Relaxed structures from a DFT study of these cases:
- an O vacancy with added N near the interface of amorphous Al2O3 on amorphous In3GaZn2O8
- an O vacancy near the interface of amorphous Al2O3 on amorphous In3GaZn2O8

They can include metastable forms and reference structures, such as a clean host or a free molecule. Learned potentials proposed many of the starting structures, and made any amorphous part.

A periodic cell (Al52Ga10In30NO157Zn20, net moment 1 μB), relaxed in r2SCAN:
270
Lattice="11 0 0 0 11 0 0 0 26.1985" pbc="T T T"
O 7.534 9.48 0.245
O 0.324 10.075 0.204
In 8.226 3.526 0.39
In 2.542 3.748 0.65
O 5.53 7.165 0.618
Zn 6.942 0.249 0.811
Zn 3.589 0.346 0.772
O 9.215 5.19 0.995
Ga 5.717 5.275 1.047
In 3.456 7.463 1.104
In 9.396 9.128 1.075
O 5.958 3.196 1.151
O 1.31 7.743 1.155
O 3.841 5.224 1.421
In 0.08 6.038 1.406
Zn 0.036 2.392 1.635
O 9.164 2.243 1.692
O 3.265 9.684 1.735
O 3.281 2.039 1.91
Zn 1.329 9.743 1.956
O 1.027 3.958 2.266
O 5.849 0.122 2.422
O 9.45 7.496 2.383
O 0.853 0.779 2.59
O 8.851 10.54 2.56
O 6.519 5.646 2.749
Zn 8.45 5.741 2.702
In 5.315 2.127 2.796
O 3.943 7.278 3.162
Zn 4.127 5.207 3.424
Ga 2.332 1.545 3.473
Zn 8.864 2.759 3.507
Ga 10.296 0.08 3.567
O 0.583 6.508 3.588
O 0.239 9.435 3.622
In 4.289 9.477 3.556
O 7.158 1.998 3.923
O 9.439 4.53 4.003
Ga 10.212 7.731 4.085
In 7.266 10.728 4.129
O 4.708 3.541 4.207
O 6.157 8.952 4.211
O 3.582 0.405 4.265
In 0.65 4.437 4.307
Zn 2.318 7.131 4.287
O 10.055 1.564 4.584
In 6.419 6.915 4.561
O 2.652 5.297 4.823
O 1.783 2.588 4.889
O 8.554 7.154 4.979
O 2.938 8.751 5.192
Zn 1.173 9.511 5.37
O 8.927 10.226 5.485
In 6.317 2.913 5.612
O 6.86 5.03 5.67
O 10.871 8.092 5.866
Zn 4.326 0.522 6.046
O 6.378 0.528 5.97
In 8.969 5.026 6.049
In 3.151 3.896 6.191
O 5.105 6.924 6.212
O 0.118 4.864 6.295
In 9.16 1.103 6.446
Zn 1.18 1.608 6.518
O 4.536 2.39 6.622
O 8.121 3.002 6.751
In 8.936 8.451 6.776
O 1.17 10.681 6.855
Zn 0.403 6.581 7.063
In 3.886 8.3 7.08
Zn 5.848 5.508 7.284
O 10.611 2.061 7.48
O 9.373 6.458 7.639
O 4.313 10.329 7.612
O 2.139 2.832 7.744
O 1.782 7.79 7.847
O 7.155 8.765 7.76
In 6.439 10.803 7.981
O 4.176 4.724 8.05
Ga 0.953 9.506 8.227
O 8.374 0.591 8.349
In 4.008 2.556 8.712
In 7.788 2.812 8.846
O 10.186 9.18 8.767
O 5.969 1.749 8.941
O 6.818 4.928 8.928
In 0.39 3.032 9.095
O 4.397 7.982 9.139
Zn 8.687 5.626 9.251
In 6.59 8.113 9.634
O 9.446 3.873 9.712
Zn 2.262 7.522 9.779
O 1.867 9.659 9.835
O 3.362 1.073 10.042
In 4.813 5.287 10.003
In 4.04 10.068 9.959
In 9.287 0.11 10.133
O 6.202 10.128 10.094
O 10.915 1.328 10.324
Ga 10.144 8.09 10.335
O 1.839 3.763 10.386
O 8.491 7.234 10.38
O 0.506 6.92 10.591
Zn 1.572 0.465 10.65
O 4.643 3.335 10.718
Zn 5.96 1.711 10.941
O 7.964 1.7 10.863
O 3.164 6.301 10.999
O 5.967 6.716 11.082
O 9.915 9.594 11.473
Ga 3.02 2.823 11.58
In 1.381 5.329 11.82
In 9.202 2.983 11.874
Zn 7.72 6.45 12.144
N 3.912 9.495 12.086
O 2.12 1.36 12.319
O 10.865 3.951 12.429
In 4.323 7.425 12.355
O 7.978 4.603 12.611
O 5.34 1.39 12.73
O 2.908 4.163 12.852
Zn 5.178 10.526 13.032
O 10.003 1.395 13.28
O 8.566 7.843 13.29
Ga 9.905 9.117 13.273
O 6.054 6.922 13.441
Ga 0.829 1.467 13.583
In 2.422 9.476 13.603
O 0.565 8.436 13.707
O 0.844 5.699 13.96
O 3.154 7.43 14.07
Ga 5.892 2.227 14.232
Al 10.957 4.231 14.152
O 5.703 4.045 14.323
Al 7.571 4.316 14.309
Zn 3.868 4.685 14.315
O 7.714 2.495 14.464
O 6.259 10.277 14.607
O 1.299 10.975 14.563
O 0.915 2.889 14.749
In 7.107 8.357 14.652
O 9.4 9.984 14.845
Al 0.788 7.128 14.895
O 9.456 4.511 15.049
In 9.143 1.121 15.207
O 7.345 5.739 15.468
O 3.032 9.381 15.713
O 10.181 7.28 15.788
O 5.222 1.558 15.873
Al 3.553 7.619 15.891
O 4.007 5.766 15.958
Al 9.035 5.949 16.046
O 5.565 7.66 16.001
Al 6.095 0.02 16.217
O 2.97 3.512 16.329
O 1.841 6.855 16.271
Al 9.752 8.975 16.292
Al 1.79 10.526 16.251
Al 5.748 5.833 16.412
Al 1.224 2.639 16.507
O 8.059 8.483 16.642
O 7.755 0.415 16.725
O 10.377 2.046 16.704
Al 2.337 5.174 16.73
O 2.039 1.131 16.885
Al 4.509 2.853 16.948
O 0.27 9.717 16.939
O 0.61 4.302 17.064
O 5.718 4.159 17.233
Al 9.776 3.556 17.433
O 5.469 9.846 17.382
Al 6.513 8.271 17.517
O 8.91 5.151 17.612
O 8.027 2.878 17.825
O 3.801 7.758 17.878
O 6.599 6.398 17.993
Al 7.245 4.448 18.132
O 2.564 10.259 18.235
Al 7.875 1.209 18.312
O 4.197 2.002 18.44
Al 4.06 9.411 18.352
O 2.52 5.297 18.481
Al 2.524 1.129 18.716
Al 0.807 9.623 18.68
O 1.41 2.568 18.825
Al 2.666 6.963 18.969
Al 1.081 4.367 19.116
O 6.448 0.603 19.171
O 10.179 3.483 19.219
O 1.292 8.008 19.185
O 9.294 0.874 19.335
O 6.79 8.557 19.261
O 10.116 9.096 19.276
Al 10.859 1.842 19.548
O 0.013 5.76 19.467
O 0.749 0.204 19.576
Al 7.178 6.822 19.712
O 7.466 4.745 19.888
Al 10.629 7.449 19.926
Al 5.051 1.556 19.968
Al 9.402 5.048 19.958
O 8.889 6.821 20.051
O 4.499 9.381 20.144
Al 6.346 10.015 20.3
Al 9.444 10.361 20.264
O 3.321 0.903 20.408
O 3.392 6.799 20.565
O 1.802 4.32 20.919
O 5.892 6.412 20.883
O 5.874 2.853 20.966
O 7.938 10.229 21.079
O 0.398 1.909 21.29
Al 6.097 4.655 21.324
Al 4.787 7.788 21.307
O 5.534 0.387 21.392
Al 0.913 0.197 21.477
Al 3.757 10.503 21.488
O 9.8 4.652 21.643
O 0.109 7.445 21.64
O 2.043 9.838 21.556
Al 2.905 5.511 21.657
O 10.37 10.413 21.748
O 6.129 8.808 21.977
Al 1.33 3.102 22.103
O 4.325 4.588 22.213
Al 6.466 1.7 22.302
Al 1.662 8.168 22.4
Al 0.071 5.768 22.539
O 3.585 8.289 22.592
O 8.13 2.294 22.687
Al 7.517 9.587 22.666
O 7.142 4.861 22.832
O 1.848 6.316 22.818
O 2.725 2.417 23.009
Al 8.775 4.09 22.974
O 0.603 4.056 23.346
O 3.945 10.922 23.302
O 0.977 0.427 23.443
Al 10.403 10.001 23.443
Al 4.101 3.409 23.518
O 8.933 8.902 23.485
O 6.994 0.094 23.576
O 5.546 2.397 23.688
O 9.783 5.89 23.79
Al 2.614 0.865 23.887
O 0.704 8.817 23.867
O 4.953 6.437 24.081
Al 6.502 5.765 24.236
Al 4.098 7.909 24.218
Al 8.493 1.496 24.259
Al 9.198 7.381 24.433
Al 5.374 10.802 24.356
O 9.789 0.324 24.575
O 9.299 3.356 24.599
O 5.341 9.098 24.822
O 7.502 7.115 24.851
Al 0.025 3.857 24.976
O 3.966 3.393 25.3
O 2.772 8.051 25.349
Al 0.492 0.614 25.361
O 2.312 0.626 25.564
Al 5.643 2.588 25.596
O 6.546 4.606 25.574
Al 0.979 8.415 25.628
O 7.417 1.787 25.654
O 5.149 0.767 25.832
O 10.223 7.775 25.805
Al 6.505 8.217 25.835
O 0.419 2.335 25.866
O 0.986 4.961 25.969

A periodic cell (Al52Ga10In30NO157Zn20, charge -1), relaxed in r2SCAN:
270
Lattice="11 0 0 0 11 0 0 0 26.1985" pbc="T T T"
O 7.548 9.475 0.241
O 0.334 10.07 0.206
In 8.235 3.521 0.398
In 2.553 3.754 0.647
O 5.542 7.168 0.624
Zn 6.954 0.237 0.826
Zn 3.592 0.34 0.776
O 9.216 5.184 1.022
O 5.97 3.19 1.145
Ga 5.732 5.278 1.054
In 3.467 7.464 1.118
In 9.401 9.11 1.087
O 1.316 7.738 1.157
O 3.853 5.228 1.416
In 0.085 6.034 1.421
Zn 0.043 2.408 1.633
O 9.172 2.238 1.704
O 3.271 9.682 1.748
O 3.286 2.037 1.904
Zn 1.335 9.726 1.964
O 1.031 3.977 2.259
O 5.853 0.105 2.426
O 9.466 7.487 2.401
O 0.863 0.787 2.573
O 8.852 10.523 2.566
Zn 8.454 5.737 2.737
In 5.333 2.109 2.787
O 6.52 5.648 2.758
O 3.933 7.279 3.176
Zn 4.146 5.199 3.426
Ga 10.315 0.083 3.532
Ga 2.342 1.551 3.474
Zn 8.867 2.733 3.531
O 0.596 6.519 3.609
O 0.248 9.439 3.633
In 4.281 9.47 3.587
O 7.162 1.967 3.939
O 9.444 4.508 4.02
Ga 10.211 7.728 4.121
O 4.733 3.527 4.168
O 6.155 8.931 4.208
In 7.265 10.709 4.168
O 3.564 0.396 4.282
In 0.661 4.446 4.306
Zn 2.334 7.132 4.342
O 10.043 1.518 4.594
In 6.419 6.908 4.606
O 2.679 5.289 4.814
O 1.778 2.598 4.874
O 8.555 7.143 4.989
O 2.961 8.753 5.246
Zn 1.185 9.501 5.384
In 6.299 2.921 5.603
O 8.87 10.184 5.552
O 6.85 5.038 5.681
O 10.866 8.096 5.895
O 6.327 0.488 5.987
Zn 4.317 0.552 6.069
In 8.977 4.968 6.078
In 3.098 3.945 6.257
O 0.152 4.882 6.287
O 5.089 6.93 6.266
In 9.168 1.067 6.477
Zn 1.179 1.61 6.5
O 4.515 2.433 6.611
O 8.098 2.977 6.73
In 8.887 8.406 6.84
O 1.11 10.685 6.858
Zn 0.397 6.588 7.089
In 3.927 8.33 7.171
Zn 5.84 5.497 7.317
O 10.604 2.139 7.401
O 9.354 6.4 7.637
O 2.108 2.826 7.742
O 4.287 10.386 7.677
O 7.087 8.686 7.846
O 1.816 7.793 7.874
In 6.459 10.752 8.012
O 4.138 4.743 8.075
Ga 0.871 9.479 8.203
O 8.356 0.646 8.359
In 3.96 2.526 8.707
O 10.133 9.052 8.708
In 7.722 2.771 8.845
O 6.802 4.807 8.896
O 5.873 1.657 8.98
In 0.304 2.954 9.12
Zn 8.627 5.589 9.251
O 4.456 8.205 9.282
O 9.409 3.854 9.695
Zn 2.224 7.538 9.829
O 1.708 9.666 9.841
In 6.639 8.166 9.867
O 3.094 1.119 9.999
In 4.792 5.213 10.045
In 3.832 10.174 9.956
O 6.765 10.21 10.205
In 8.858 0.032 10.325
O 10.603 1.264 10.343
Ga 10.145 8.076 10.331
O 1.746 3.732 10.374
O 8.52 7.178 10.398
O 0.502 6.91 10.62
Zn 1.28 0.441 10.663
O 4.542 3.269 10.713
O 7.826 1.835 10.909
Zn 5.881 1.78 11.009
O 3.186 6.328 10.985
O 6.01 6.51 11.086
O 9.857 9.514 11.53
Ga 2.895 2.761 11.566
In 9.215 3.004 11.834
In 1.404 5.327 11.826
N 3.818 9.591 12.02
Zn 7.825 6.47 12.162
In 4.511 7.58 12.206
O 1.954 1.31 12.293
O 10.868 3.951 12.438
O 7.976 4.601 12.613
O 5.275 1.283 12.742
O 6.367 8.533 12.668
O 2.867 4.106 12.84
Zn 5.466 10.341 12.894
O 9.926 1.426 13.313
Ga 9.929 8.954 13.304
O 8.765 7.525 13.548
In 2.396 9.626 13.495
Ga 0.745 1.482 13.627
O 0.657 8.411 13.739
O 0.836 5.711 13.962
O 3.624 7.083 13.982
Zn 3.944 5.039 14.07
Ga 5.792 2.208 14.206
O 5.65 4.058 14.206
Al 10.949 4.239 14.159
Al 7.522 4.274 14.282
O 7.62 2.482 14.516
In 7.142 8.469 14.586
O 1.256 10.986 14.578
O 6.332 10.411 14.683
O 0.904 2.901 14.771
O 9.396 9.925 14.822
Al 0.743 7.107 14.943
O 9.45 4.495 15.067
In 9.071 1.102 15.214
O 7.296 5.722 15.399
O 2.998 9.282 15.548
Al 3.654 7.561 15.803
O 5.199 1.596 15.904
O 10.22 7.257 15.892
Al 8.986 5.971 15.987
O 5.614 7.665 15.957
O 4.056 5.716 16.051
O 1.931 6.836 16.179
Al 1.811 10.476 16.221
Al 6.099 0.08 16.262
Al 9.752 8.961 16.302
O 2.933 3.477 16.409
Al 5.774 5.828 16.428
Al 1.23 2.628 16.527
O 8.074 8.464 16.643
O 10.365 2.035 16.707
Al 2.4 5.159 16.712
O 7.778 0.404 16.787
O 2.026 1.089 16.875
O 0.284 9.693 16.928
Al 4.501 2.878 16.96
O 0.596 4.305 17.08
O 5.748 4.145 17.247
Al 9.783 3.579 17.389
O 5.465 9.862 17.385
Al 6.517 8.283 17.482
O 8.882 5.161 17.571
O 8.046 2.875 17.849
O 3.834 7.757 17.869
O 6.605 6.408 17.99
Al 7.263 4.436 18.134
O 2.586 10.222 18.184
Al 7.9 1.22 18.344
O 4.2 1.996 18.449
Al 4.085 9.395 18.363
O 2.508 5.311 18.473
Al 2.527 1.113 18.688
Al 0.821 9.611 18.657
O 1.416 2.56 18.804
Al 2.691 6.968 18.949
Al 1.063 4.372 19.063
O 6.463 0.608 19.191
O 10.186 3.491 19.203
O 1.304 8.001 19.174
O 6.794 8.569 19.246
O 10.13 9.096 19.273
O 9.313 0.874 19.365
O 0.782 0.197 19.55
Al 10.871 1.846 19.523
O 0.008 5.762 19.466
Al 7.184 6.835 19.693
O 7.475 4.743 19.891
Al 10.637 7.446 19.916
Al 5.051 1.554 19.967
Al 9.405 5.046 19.954
O 8.891 6.825 20.054
O 4.51 9.377 20.156
Al 6.359 10.018 20.296
Al 9.454 10.351 20.266
O 3.322 0.883 20.402
O 3.403 6.802 20.558
O 1.803 4.317 20.904
O 5.906 6.416 20.877
O 5.876 2.853 20.969
O 7.949 10.222 21.085
O 0.416 1.898 21.271
Al 6.112 4.659 21.314
Al 4.797 7.785 21.307
Al 0.936 0.19 21.444
O 5.539 0.385 21.401
Al 3.768 10.498 21.491
O 9.802 4.647 21.642
Al 2.908 5.504 21.635
O 0.119 7.442 21.634
O 2.056 9.827 21.558
O 10.394 10.406 21.737
O 6.139 8.802 21.987
Al 1.339 3.099 22.085
O 4.331 4.59 22.207
Al 6.47 1.703 22.299
Al 1.673 8.157 22.396
Al 0.079 5.761 22.525
O 3.595 8.277 22.598
O 8.135 2.288 22.689
Al 7.529 9.582 22.67
O 7.149 4.857 22.832
O 1.857 6.306 22.808
O 2.733 2.414 23.003
Al 8.78 4.082 22.972
O 0.608 4.043 23.336
O 3.95 10.916 23.306
O 0.982 0.416 23.443
Al 10.431 10.008 23.436
Al 4.107 3.411 23.512
O 8.954 8.908 23.482
O 7.005 0.088 23.584
O 5.554 2.396 23.69
O 9.801 5.894 23.786
Al 2.617 0.862 23.884
O 0.716 8.806 23.868
O 4.964 6.429 24.094
Al 6.515 5.762 24.238
Al 4.106 7.901 24.223
Al 8.492 1.482 24.26
Al 9.215 7.385 24.427
Al 5.381 10.797 24.359
O 9.799 0.323 24.574
O 9.303 3.36 24.6
O 7.515 7.118 24.843
O 5.348 9.094 24.825
Al 0.032 3.856 24.968
O 3.974 3.393 25.297
Al 0.499 0.612 25.367
O 2.783 8.046 25.357
O 2.32 0.628 25.563
Al 5.65 2.581 25.596
O 6.563 4.611 25.58
Al 0.987 8.409 25.63
O 7.427 1.781 25.659
O 5.155 0.762 25.833
O 10.229 7.771 25.809
Al 6.515 8.213 25.834
O 0.422 2.335 25.864
O 0.988 4.96 25.965

A periodic cell (Al52Ga10In30NO157Zn20, charge +1), relaxed in r2SCAN:
270
Lattice="11 0 0 0 11 0 0 0 26.1985" pbc="T T T"
O 7.537 9.483 0.242
O 0.321 10.07 0.214
In 8.231 3.524 0.404
In 2.555 3.769 0.628
O 5.538 7.173 0.605
Zn 6.909 0.236 0.801
Zn 3.584 0.351 0.767
O 9.228 5.186 1.008
Ga 5.73 5.287 1.03
O 5.976 3.205 1.137
In 3.47 7.473 1.103
In 9.387 9.107 1.083
O 1.317 7.74 1.157
O 3.854 5.234 1.41
In 0.088 6.045 1.417
Zn 0.039 2.48 1.613
O 9.178 2.25 1.723
O 3.261 9.688 1.735
O 3.282 2.056 1.9
Zn 1.328 9.707 1.962
O 1.036 4.027 2.266
O 5.823 0.134 2.422
O 9.441 7.503 2.425
O 0.847 0.837 2.533
O 8.844 10.516 2.587
O 6.523 5.643 2.738
Zn 8.457 5.736 2.708
In 5.327 2.142 2.774
O 3.932 7.283 3.17
Zn 4.114 5.199 3.407
Ga 10.335 0.135 3.46
Ga 2.32 1.573 3.454
Zn 8.868 2.733 3.551
O 0.563 6.556 3.638
O 0.241 9.478 3.644
In 4.271 9.481 3.569
O 7.151 1.98 3.934
O 9.436 4.515 4.014
Ga 10.174 7.766 4.149
O 6.155 8.944 4.146
In 7.256 10.719 4.136
O 4.68 3.522 4.197
O 3.464 0.364 4.282
In 0.64 4.484 4.316
Zn 2.311 7.156 4.303
In 6.419 6.923 4.532
O 10.002 1.469 4.63
O 2.66 5.319 4.814
O 1.744 2.61 4.87
O 8.524 7.157 5.032
O 2.964 8.736 5.259
Zn 1.188 9.513 5.384
In 6.279 2.887 5.607
O 6.83 5.001 5.627
O 8.694 10.166 5.702
O 6.226 0.493 5.921
O 10.817 8.156 5.925
Zn 4.215 0.514 6.048
In 8.937 5.014 6.046
In 3.118 3.909 6.177
O 0.092 4.891 6.311
O 5.264 7.059 6.305
In 9.143 1.04 6.518
Zn 1.169 1.614 6.497
O 4.483 2.38 6.617
O 8.076 2.952 6.762
In 8.8 8.421 6.936
O 1.204 10.688 6.876
Zn 0.36 6.623 7.057
Zn 5.877 5.51 7.246
In 3.902 8.29 7.166
O 10.609 2.003 7.488
O 9.294 6.434 7.643
O 2.077 2.894 7.732
O 4.276 10.354 7.689
O 1.795 7.809 7.891
In 6.428 10.784 7.89
O 4.158 4.764 7.957
O 7.123 8.835 8.217
Ga 0.859 9.5 8.21
O 8.297 0.626 8.439
In 3.936 2.507 8.67
O 10.125 9.07 8.712
In 7.725 2.769 8.863
O 6.774 4.825 8.894
O 5.845 1.589 9.017
In 0.304 3.03 9.076
Zn 8.585 5.623 9.235
O 4.441 8.139 9.286
O 9.421 3.906 9.686
Zn 2.16 7.583 9.842
O 3.05 1.113 9.943
In 4.809 5.303 9.871
O 1.677 9.69 9.887
In 3.776 10.164 9.89
In 6.46 8.246 10.2
Ga 10.064 8.102 10.321
In 8.846 0.054 10.4
O 10.568 1.37 10.444
O 1.695 3.789 10.414
O 8.428 7.192 10.43
O 4.505 3.357 10.618
O 0.42 6.928 10.625
Zn 1.274 0.547 10.667
O 7.812 1.916 10.918
O 3.095 6.276 10.876
O 6.959 10.164 10.949
Zn 5.877 1.963 11.008
O 6.004 6.289 11.345
O 9.95 9.553 11.516
Ga 2.92 2.909 11.55
In 9.351 2.919 11.799
In 1.279 5.373 11.804
N 4.128 9.713 12.017
Zn 7.937 6.25 12.094
O 5.058 8.537 12.088
O 2.049 1.452 12.283
O 10.904 3.95 12.514
In 4.307 6.569 12.553
Zn 5.862 10.585 12.591
O 5.278 1.447 12.738
O 8.103 4.494 12.691
O 3.103 4.391 12.78
O 8.49 7.752 13.293
Ga 9.954 9.001 13.273
O 10.032 1.381 13.353
Ga 0.859 1.422 13.645
In 2.634 9.448 13.551
O 0.653 8.399 13.702
O 0.894 5.67 14.012
O 3.301 7.433 14.046
Ga 5.89 2.198 14.239
Al 10.999 4.199 14.238
O 5.702 4.045 14.309
Al 7.619 4.227 14.35
Zn 3.747 4.296 14.533
O 6.346 10.342 14.536
O 1.423 10.911 14.506
O 7.696 2.438 14.556
In 7.185 8.466 14.674
O 1.02 2.87 14.775
O 9.398 9.891 14.826
Al 0.807 7.121 14.918
In 9.15 1.066 15.232
O 9.5 4.436 15.173
O 7.366 5.732 15.385
O 3.111 9.344 15.678
O 10.205 7.254 15.782
O 5.238 1.542 15.893
Al 3.621 7.602 15.893
O 5.638 7.64 15.895
O 4.037 5.76 15.96
Al 9.027 5.955 16.052
Al 6.123 0.008 16.179
Al 1.869 10.49 16.213
O 3.051 3.511 16.294
O 1.896 6.881 16.262
Al 9.795 8.947 16.312
Al 5.782 5.802 16.369
Al 1.242 2.606 16.564
O 7.785 0.365 16.735
O 10.414 2.03 16.703
Al 2.359 5.193 16.733
O 8.106 8.435 16.659
O 2.098 1.103 16.85
O 0.325 9.701 16.898
Al 4.566 2.819 16.985
O 0.666 4.316 17.012
O 5.759 4.137 17.21
O 5.509 9.813 17.328
Al 9.78 3.567 17.364
Al 6.535 8.24 17.5
O 8.904 5.157 17.615
O 8.049 2.858 17.8
O 3.875 7.741 17.861
O 6.602 6.389 17.955
Al 7.264 4.422 18.135
O 2.615 10.229 18.195
Al 7.887 1.192 18.31
Al 4.117 9.398 18.34
O 4.205 1.998 18.463
O 2.551 5.293 18.475
Al 0.852 9.612 18.647
Al 2.537 1.093 18.708
O 1.433 2.568 18.728
Al 2.716 6.963 18.958
Al 1.101 4.368 19.104
O 6.453 0.588 19.157
O 10.211 3.487 19.163
O 1.329 7.997 19.152
O 6.801 8.543 19.242
O 10.153 9.097 19.234
O 9.319 0.859 19.313
O 0.035 5.76 19.436
O 0.806 0.215 19.51
Al 10.875 1.838 19.49
Al 7.193 6.809 19.696
O 7.481 4.74 19.876
Al 9.423 5.047 19.926
Al 10.655 7.446 19.898
Al 5.063 1.539 19.984
O 8.909 6.821 20.013
O 4.522 9.371 20.132
Al 9.457 10.343 20.241
Al 6.361 9.998 20.3
O 3.325 0.882 20.408
O 3.418 6.793 20.559
O 1.821 4.306 20.892
O 5.912 6.401 20.869
O 5.895 2.841 20.963
O 7.957 10.219 21.064
O 0.431 1.909 21.227
Al 6.108 4.644 21.323
Al 4.811 7.773 21.313
Al 0.945 0.199 21.434
O 5.549 0.373 21.387
O 2.05 9.821 21.523
Al 3.768 10.476 21.488
O 9.812 4.653 21.614
Al 2.918 5.501 21.641
O 0.123 7.445 21.614
O 10.4 10.413 21.706
O 6.154 8.8 21.965
Al 1.336 3.095 22.084
O 4.338 4.579 22.2
Al 6.49 1.686 22.306
Al 1.671 8.166 22.385
Al 0.077 5.771 22.515
O 3.6 8.302 22.58
O 8.15 2.297 22.683
Al 7.537 9.59 22.661
O 7.156 4.861 22.823
O 1.858 6.311 22.794
O 2.729 2.419 23.001
Al 8.792 4.099 22.961
O 0.6 4.051 23.321
O 3.947 10.922 23.292
O 0.983 0.424 23.405
Al 10.437 10.027 23.415
Al 4.112 3.402 23.506
O 8.963 8.921 23.472
O 6.998 0.095 23.562
O 5.558 2.391 23.681
O 9.79 5.899 23.764
Al 2.61 0.862 23.872
O 0.716 8.816 23.856
O 4.971 6.45 24.051
Al 6.518 5.774 24.223
Al 4.104 7.914 24.211
Al 8.524 1.523 24.264
Al 5.378 10.809 24.345
Al 9.216 7.394 24.416
O 9.811 0.338 24.565
O 9.308 3.368 24.597
O 7.516 7.13 24.831
O 5.345 9.106 24.814
Al 0.036 3.866 24.958
O 3.981 3.398 25.289
O 2.777 8.046 25.346
Al 0.494 0.616 25.379
O 2.31 0.617 25.549
Al 5.657 2.591 25.583
O 6.562 4.62 25.566
Al 0.983 8.412 25.621
O 7.431 1.79 25.652
O 5.153 0.771 25.826
O 10.229 7.767 25.806
Al 6.512 8.223 25.82
O 0.429 2.347 25.857
O 0.991 4.97 25.955
